Relaxed structures: P63/mmc Mg(10-10) on Pnma IrSi(010)

4 cells of Mg(10-10) on 2 of IrSi(010), with [1-21-3] along [001]; the film is strained by +4.2% and +0.7% in the plane and −1.1% along its normal. The learned potential PET-MAD placed the film on the substrate, for up to three pairs of terminations. DFT then relaxed up to 6 Å on each side of the interface, with the rest of the substrate held and the rest of the film rigid, and the same atoms of each slab alone.

The interface (Ir32Mg40Si32), relaxed in r2SCAN+rVV10:
104
Lattice="0 6.2437 0 -11.0582 0 0 0 0 38.4" pbc="T T F"
Si -10.023 3.378 6.991
Si -4.493 3.378 6.991
Si -7.259 5.994 6.989
Si -1.73 5.994 6.989
Ir -10.969 1.271 7.115
Ir -5.439 1.271 7.115
Ir -8.204 1.856 7.107
Ir -2.675 1.856 7.107
Ir -8.273 4.443 8.412
Ir -2.744 4.443 8.412
Ir -11.038 4.923 8.412
Ir -5.508 4.923 8.412
Si -9.297 0.394 8.531
Si -3.768 0.394 8.531
Si -6.537 2.734 8.534
Si -1.008 2.734 8.534
Ir -5.541 1.284 10.192
Ir -0.012 1.284 10.192
Ir -8.307 1.839 10.194
Ir -2.778 1.839 10.194
Si -10.05 3.557 10.16
Si -4.521 3.557 10.16
Si -7.286 5.809 10.161
Si -1.757 5.809 10.161
Si -9.296 0.397 11.799
Si -3.767 0.397 11.799
Si -6.532 2.725 11.799
Si -1.003 2.725 11.799
Ir -8.31 4.4 11.799
Ir -2.781 4.4 11.799
Ir -5.546 4.966 11.799
Ir -0.017 4.966 11.799
Ir -5.544 1.279 13.405
Ir -0.021 1.271 13.425
Ir -8.308 1.845 13.423
Ir -2.786 1.848 13.413
Si -10.078 3.52 13.431
Si -4.55 3.534 13.441
Si -7.304 5.838 13.434
Si -1.795 5.839 13.438
Si -9.322 0.392 15.022
Si -6.531 2.706 15.047
Si -1.044 2.715 15.034
Si -3.784 0.43 15.059
Ir -8.32 4.399 15.082
Ir -2.797 4.391 15.107
Ir -5.553 4.983 15.114
Ir -0.036 4.961 15.075
Ir -0.018 1.269 16.68
Ir -8.313 1.857 16.669
Si -10.07 3.506 16.677
Si -4.518 3.512 16.705
Si -1.757 5.84 16.705
Si -7.301 5.875 16.68
Ir -5.548 1.294 16.789
Ir -2.782 1.825 16.792
Si -3.843 0.286 18.233
Si -9.399 0.394 18.218
Si -6.665 2.817 18.199
Ir -8.41 4.444 18.221
Ir -5.634 4.966 18.249
Si -1.052 2.747 18.261
Ir -2.848 4.388 18.281
Ir -0.094 4.93 18.25
Mg -4.264 2.511 19.63
Mg -1.451 0.516 19.712
Mg -6.965 0.645 19.73
Mg -9.712 2.552 19.811
Mg -6.951 4.038 20.468
Mg -9.683 5.507 20.473
Mg -1.476 3.78 20.591
Mg -4.212 5.351 20.566
Mg -3.059 1.074 22.472
Mg -5.895 2.253 22.512
Mg -8.795 3.817 22.722
Mg -0.467 5.621 22.71
Mg -8.696 0.762 23.144
Mg -5.951 5.465 23.244
Mg -0.393 2.451 23.278
Mg -3.174 4.083 23.31
Mg -1.76 0.132 25.206
Mg -4.525 1.693 25.206
Mg -7.289 3.254 25.206
Mg -10.054 4.815 25.206
Mg -7.289 0.132 26.103
Mg -10.054 1.693 26.103
Mg -1.76 3.254 26.103
Mg -4.525 4.815 26.103
Mg -3.141 0.915 27.955
Mg -5.906 2.475 27.955
Mg -8.671 4.036 27.955
Mg -0.377 5.597 27.955
Mg -8.672 0.914 28.76
Mg -0.378 2.475 28.76
Mg -3.143 4.036 28.76
Mg -5.907 5.596 28.76
Mg -1.76 0.131 30.716
Mg -4.524 1.692 30.716
Mg -7.289 3.253 30.716
Mg -10.053 4.814 30.716
Mg -7.29 0.132 31.405
Mg -10.054 1.693 31.405
Mg -1.761 3.254 31.405
Mg -4.525 4.815 31.405

The strained slab of P63/mmc Mg(10-10) alone (Mg40), relaxed in r2SCAN+rVV10:
40
Lattice="0 6.2437 0 -11.0582 0 0 0 0 25.6" pbc="T T F"
Mg -1.755 0.167 7.052
Mg -4.52 1.729 7.051
Mg -7.284 3.287 7.053
Mg -10.05 4.85 7.052
Mg -7.284 0.166 7.735
Mg -10.048 1.725 7.736
Mg -1.756 3.286 7.735
Mg -4.52 4.849 7.735
Mg -3.139 0.944 9.698
Mg -5.904 2.505 9.698
Mg -8.669 4.066 9.697
Mg -0.375 5.628 9.696
Mg -8.668 0.945 10.497
Mg -0.375 2.507 10.496
Mg -3.139 4.067 10.496
Mg -5.903 5.626 10.496
Mg -1.758 0.163 12.35
Mg -4.522 1.724 12.35
Mg -7.287 3.285 12.35
Mg -10.052 4.846 12.35
Mg -7.287 0.163 13.247
Mg -10.052 1.724 13.247
Mg -1.758 3.285 13.247
Mg -4.522 4.846 13.247
Mg -3.139 0.945 15.099
Mg -5.904 2.506 15.099
Mg -8.668 4.067 15.099
Mg -0.375 5.628 15.099
Mg -8.67 0.945 15.904
Mg -0.376 2.506 15.904
Mg -3.141 4.066 15.904
Mg -5.905 5.627 15.904
Mg -1.758 0.162 17.86
Mg -4.522 1.723 17.86
Mg -7.287 3.284 17.86
Mg -10.051 4.845 17.86
Mg -7.288 0.163 18.549
Mg -10.052 1.724 18.549
Mg -1.759 3.285 18.549
Mg -4.523 4.846 18.549
